Relaxed structures from a DFT study of SiH adsorbed on Si-terminated IrSi(011) (axes b < a < c)

They can include metastable forms and reference structures, such as a clean host or a free molecule. Learned potentials proposed many of the starting structures, and made any amorphous part.

A slab (HIr48Si49), relaxed in rev-vdW-DF2 with the first 48 atoms held:
98
Lattice="13.176 0 0 -5.5698 11.9409 0 0 0 22.5" pbc="T T F"
Si 6.923 2.416 6
Si -0.296 2.818 6
Si 2.237 5.401 6
Si 8.194 5.803 6
Si -2.449 8.386 6
Si 3.507 8.788 6
Si 6.04 11.371 6
Si -1.179 11.774 6
Ir 0.398 0.6 6.788
Ir 4.62 2.107 6.788
Ir 8.888 3.585 6.788
Ir -0.066 5.092 6.788
Ir 4.201 6.571 6.788
Ir 8.423 8.078 6.788
Ir -0.485 9.556 6.788
Ir 3.737 11.063 6.788
Ir 6.696 0.194 7.05
Ir 10.963 1.672 7.05
Ir 2.009 3.179 7.05
Ir 6.277 4.657 7.05
Ir -2.677 6.164 7.05
Ir 1.59 7.643 7.05
Ir 5.812 9.15 7.05
Ir -3.096 10.628 7.05
Si 2.703 0.961 7.837
Si 8.66 1.364 7.837
Si 11.193 3.947 7.837
Si 3.973 4.349 7.837
Si 6.506 6.932 7.837
Si -0.713 7.334 7.837
Si 1.82 9.917 7.837
Si 7.777 10.319 7.837
Si 12.434 0.724 8.916
Si 5.215 1.126 8.916
Si 7.747 3.709 8.916
Si 0.528 4.111 8.916
Si 3.061 6.694 8.916
Si 9.018 7.096 8.916
Si -1.625 9.68 8.916
Si 4.331 10.082 8.916
Ir 10.131 0.415 9.704
Ir 1.222 1.894 9.704
Ir 5.444 3.401 9.704
Ir 9.712 4.879 9.704
Ir 0.758 6.386 9.704
Ir 5.025 7.864 9.704
Ir -3.929 9.371 9.704
Ir 0.339 10.849 9.704
Ir 7.529 1.511 9.921
Ir 2.846 4.471 9.947
Ir 7.113 5.963 9.918
Ir -1.833 7.482 9.924
Ir 6.644 10.465 9.918
Ir -2.259 11.936 9.916
Ir -1.357 3.017 9.951
Ir 2.427 8.955 9.967
Si 3.528 2.259 10.749
Si 7.322 8.247 10.745
Si 9.519 2.658 10.756
Si -1.174 5.275 10.787
Si 4.816 5.641 10.773
Si 0.142 8.632 10.779
Si 2.625 11.248 10.759
Si -4.547 11.617 10.751
Si 1.512 5.523 11.727
Si 0.175 2.196 11.896
Si 6.169 2.53 11.873
Si 8.616 5.148 11.88
Si 3.915 8.112 11.92
Si -3.206 8.498 11.885
Si -0.74 11.151 11.884
Si 5.279 11.494 11.881
Ir 6.867 0.331 12.63
Ir 11.027 1.904 12.62
Ir 6.292 4.897 12.594
Ir -2.502 6.268 12.616
Ir 5.976 9.262 12.586
Ir -3.048 10.843 12.61
Ir 1.631 7.775 12.748
Ir 4.199 1.397 12.835
Ir 8.396 2.912 12.818
Ir 2.146 3.339 12.835
Ir 8.024 7.342 12.807
Ir -0.969 8.909 12.834
Ir 3.334 10.332 12.805
Ir 7.513 11.869 12.81
Ir -0.402 4.394 12.945
Ir 3.69 5.866 13.021
Si 9.135 0.677 13.418
Si 10.376 4.069 13.447
Si 8.237 9.63 13.401
Si 1.013 10.054 13.441
Si 1.873 1.069 13.483
Si 4.51 3.634 13.454
Si -0.341 6.716 13.491
Si 5.699 7.074 13.467
Si 1.638 5.272 14.247
H 1.544 5.323 15.741

A slab (HIr48Si49), relaxed in rev-vdW-DF2 with the first 48 atoms held:
98
Lattice="13.176 0 0 -5.5698 11.9409 0 0 0 22.5" pbc="T T F"
Si 6.923 2.416 6
Si -0.296 2.818 6
Si 2.237 5.401 6
Si 8.194 5.803 6
Si -2.449 8.386 6
Si 3.507 8.788 6
Si 6.04 11.371 6
Si -1.179 11.774 6
Ir 0.398 0.6 6.788
Ir 4.62 2.107 6.788
Ir 8.888 3.585 6.788
Ir -0.066 5.092 6.788
Ir 4.201 6.571 6.788
Ir 8.423 8.078 6.788
Ir -0.485 9.556 6.788
Ir 3.737 11.063 6.788
Ir 6.696 0.194 7.05
Ir 10.963 1.672 7.05
Ir 2.009 3.179 7.05
Ir 6.277 4.657 7.05
Ir -2.677 6.164 7.05
Ir 1.59 7.643 7.05
Ir 5.812 9.15 7.05
Ir -3.096 10.628 7.05
Si 2.703 0.961 7.837
Si 8.66 1.364 7.837
Si 11.193 3.947 7.837
Si 3.973 4.349 7.837
Si 6.506 6.932 7.837
Si -0.713 7.334 7.837
Si 1.82 9.917 7.837
Si 7.777 10.319 7.837
Si 12.434 0.724 8.916
Si 5.215 1.126 8.916
Si 7.747 3.709 8.916
Si 0.528 4.111 8.916
Si 3.061 6.694 8.916
Si 9.018 7.096 8.916
Si -1.625 9.68 8.916
Si 4.331 10.082 8.916
Ir 10.131 0.415 9.704
Ir 1.222 1.894 9.704
Ir 5.444 3.401 9.704
Ir 9.712 4.879 9.704
Ir 0.758 6.386 9.704
Ir 5.025 7.864 9.704
Ir -3.929 9.371 9.704
Ir 0.339 10.849 9.704
Ir 7.526 1.507 9.915
Ir -1.38 2.963 9.908
Ir 2.844 4.497 9.917
Ir 7.111 5.973 9.928
Ir -1.848 7.478 9.884
Ir 2.428 8.945 9.918
Ir 6.642 10.459 9.915
Ir -2.26 11.932 9.919
Si 3.512 2.277 10.733
Si 9.523 2.639 10.749
Si -1.146 5.241 10.698
Si 0.133 8.617 10.735
Si 2.632 11.231 10.741
Si 4.823 5.628 10.762
Si 7.335 8.232 10.76
Si -4.556 11.606 10.75
Si 8.567 5.09 11.843
Si 0.075 2.139 11.897
Si 6.12 2.493 11.879
Si 1.412 5.467 11.892
Si 3.909 8.095 11.884
Si -3.272 8.494 11.858
Si -0.775 11.099 11.883
Si 5.262 11.455 11.89
Ir -2.572 6.301 12.432
Ir 6.85 0.272 12.592
Ir 10.954 1.847 12.628
Ir 2.137 3.27 12.564
Ir 6.278 4.824 12.619
Ir 1.591 7.798 12.593
Ir 6.01 9.199 12.555
Ir -3.084 10.795 12.609
Ir 4.179 1.339 12.793
Ir 8.352 2.87 12.752
Ir -0.583 4.319 12.79
Ir 3.67 5.859 12.817
Ir -1.013 8.847 12.783
Ir 3.325 10.281 12.785
Ir 7.491 11.822 12.814
Ir 8.005 7.265 13.075
Si 9.093 0.631 13.424
Si 1.85 1.062 13.415
Si 4.391 3.616 13.422
Si -0.323 6.593 13.394
Si 0.973 9.996 13.396
Si 5.648 7.008 13.452
Si 8.223 9.599 13.472
Si 10.275 4.051 13.65
Si 9.494 6.096 14.575
H -3.094 6.727 15.809

A slab (HIr48Si49), relaxed in rev-vdW-DF2 with the first 48 atoms held:
98
Lattice="13.176 0 0 -5.5698 11.9409 0 0 0 22.5" pbc="T T F"
Si 6.923 2.416 6
Si -0.296 2.818 6
Si 2.237 5.401 6
Si 8.194 5.803 6
Si -2.449 8.386 6
Si 3.507 8.788 6
Si 6.04 11.371 6
Si -1.179 11.774 6
Ir 0.398 0.6 6.788
Ir 4.62 2.107 6.788
Ir 8.888 3.585 6.788
Ir -0.066 5.092 6.788
Ir 4.201 6.571 6.788
Ir 8.423 8.078 6.788
Ir -0.485 9.556 6.788
Ir 3.737 11.063 6.788
Ir 6.696 0.194 7.05
Ir 10.963 1.672 7.05
Ir 2.009 3.179 7.05
Ir 6.277 4.657 7.05
Ir -2.677 6.164 7.05
Ir 1.59 7.643 7.05
Ir 5.812 9.15 7.05
Ir -3.096 10.628 7.05
Si 2.703 0.961 7.837
Si 8.66 1.364 7.837
Si 11.193 3.947 7.837
Si 3.973 4.349 7.837
Si 6.506 6.932 7.837
Si -0.713 7.334 7.837
Si 1.82 9.917 7.837
Si 7.777 10.319 7.837
Si 12.434 0.724 8.916
Si 5.215 1.126 8.916
Si 7.747 3.709 8.916
Si 0.528 4.111 8.916
Si 3.061 6.694 8.916
Si 9.018 7.096 8.916
Si -1.625 9.68 8.916
Si 4.331 10.082 8.916
Ir 10.131 0.415 9.704
Ir 1.222 1.894 9.704
Ir 5.444 3.401 9.704
Ir 9.712 4.879 9.704
Ir 0.758 6.386 9.704
Ir 5.025 7.864 9.704
Ir -3.929 9.371 9.704
Ir 0.339 10.849 9.704
Ir -1.37 2.974 9.905
Ir 2.838 4.49 9.912
Ir 7.109 5.955 9.917
Ir -1.85 7.472 9.917
Ir 2.426 8.951 9.92
Ir 6.636 10.454 9.905
Ir -2.263 11.934 9.92
Ir 7.528 1.515 9.95
Si 3.501 2.274 10.736
Si 9.537 2.637 10.695
Si -1.177 5.255 10.731
Si 7.317 8.237 10.732
Si 0.132 8.619 10.739
Si 2.652 11.229 10.735
Si -4.565 11.606 10.733
Si 4.816 5.635 10.751
Si 6.093 2.492 11.839
Si 0.088 2.116 11.867
Si 8.559 5.086 11.888
Si 1.429 5.46 11.881
Si 3.887 8.087 11.881
Si -3.258 8.438 11.88
Si -0.826 11.069 11.87
Si 5.209 11.425 11.865
Ir 10.941 1.813 12.533
Ir 6.746 0.23 12.578
Ir 2.13 3.249 12.579
Ir 6.262 4.815 12.616
Ir -2.562 6.207 12.568
Ir 1.579 7.795 12.594
Ir 5.941 9.219 12.564
Ir -3.116 10.784 12.58
Ir 4.164 1.342 12.807
Ir 8.334 2.822 12.787
Ir -0.526 4.299 12.782
Ir 3.661 5.852 12.804
Ir 7.978 7.294 12.793
Ir -1.025 8.822 12.79
Ir 3.291 10.287 12.781
Ir 7.456 11.818 12.785
Si 1.827 1.035 13.417
Si 4.375 3.616 13.42
Si 10.315 3.979 13.437
Si -0.307 6.575 13.399
Si 5.642 7.012 13.418
Si 8.189 9.575 13.407
Si 0.962 9.972 13.417
Si 9.353 0.508 13.778
Si 7.328 1.478 14.475
H 6.668 1.702 15.801

A slab (HIr48Si49), relaxed in rev-vdW-DF2 with the first 48 atoms held:
98
Lattice="13.176 0 0 -5.5698 11.9409 0 0 0 22.5" pbc="T T F"
Si 6.923 2.416 6
Si -0.296 2.818 6
Si 2.237 5.401 6
Si 8.194 5.803 6
Si -2.449 8.386 6
Si 3.507 8.788 6
Si 6.04 11.371 6
Si -1.179 11.774 6
Ir 0.398 0.6 6.788
Ir 4.62 2.107 6.788
Ir 8.888 3.585 6.788
Ir -0.066 5.092 6.788
Ir 4.201 6.571 6.788
Ir 8.423 8.078 6.788
Ir -0.485 9.556 6.788
Ir 3.737 11.063 6.788
Ir 6.696 0.194 7.05
Ir 10.963 1.672 7.05
Ir 2.009 3.179 7.05
Ir 6.277 4.657 7.05
Ir -2.677 6.164 7.05
Ir 1.59 7.643 7.05
Ir 5.812 9.15 7.05
Ir -3.096 10.628 7.05
Si 2.703 0.961 7.837
Si 8.66 1.364 7.837
Si 11.193 3.947 7.837
Si 3.973 4.349 7.837
Si 6.506 6.932 7.837
Si -0.713 7.334 7.837
Si 1.82 9.917 7.837
Si 7.777 10.319 7.837
Si 12.434 0.724 8.916
Si 5.215 1.126 8.916
Si 7.747 3.709 8.916
Si 0.528 4.111 8.916
Si 3.061 6.694 8.916
Si 9.018 7.096 8.916
Si -1.625 9.68 8.916
Si 4.331 10.082 8.916
Ir 10.131 0.415 9.704
Ir 1.222 1.894 9.704
Ir 5.444 3.401 9.704
Ir 9.712 4.879 9.704
Ir 0.758 6.386 9.704
Ir 5.025 7.864 9.704
Ir -3.929 9.371 9.704
Ir 0.339 10.849 9.704
Ir 7.522 1.504 9.906
Ir -1.375 2.985 9.924
Ir 2.837 4.493 9.913
Ir 7.111 5.959 9.914
Ir -1.841 7.486 9.914
Ir 2.43 8.951 9.927
Ir 6.64 10.46 9.911
Ir -2.262 11.926 9.913
Si 3.513 2.269 10.729
Si 9.501 2.649 10.744
Si -1.181 5.268 10.729
Si 4.816 5.634 10.741
Si 7.311 8.245 10.735
Si 0.13 8.634 10.737
Si 2.619 11.239 10.718
Si -4.55 11.598 10.747
Si 0.093 2.101 11.875
Si 6.12 2.496 11.874
Si 8.569 5.103 11.879
Si 1.403 5.466 11.905
Si 3.914 8.092 11.856
Si -3.245 8.457 11.881
Si -0.775 11.049 11.889
Si 5.247 11.439 11.88
Ir -2.558 6.229 12.548
Ir 1.61 7.77 12.532
Ir 6.831 0.289 12.557
Ir 10.959 1.824 12.592
Ir 2.143 3.25 12.563
Ir 6.275 4.822 12.595
Ir 5.949 9.232 12.585
Ir -3.08 10.789 12.607
Ir 3.28 10.271 12.746
Ir 4.187 1.326 12.785
Ir 8.354 2.86 12.8
Ir -0.524 4.278 12.764
Ir 3.675 5.852 12.799
Ir 7.982 7.304 12.789
Ir -1.004 8.789 12.803
Ir 7.484 11.817 12.806
Si 9.081 0.608 13.406
Si 1.856 1.042 13.415
Si 4.392 3.608 13.402
Si 10.32 4.021 13.415
Si 5.649 7.017 13.417
Si 8.207 9.578 13.414
Si 0.96 10.092 13.535
Si -0.392 6.498 13.582
Si 0.684 8.135 14.736
H 1.008 8.079 16.194
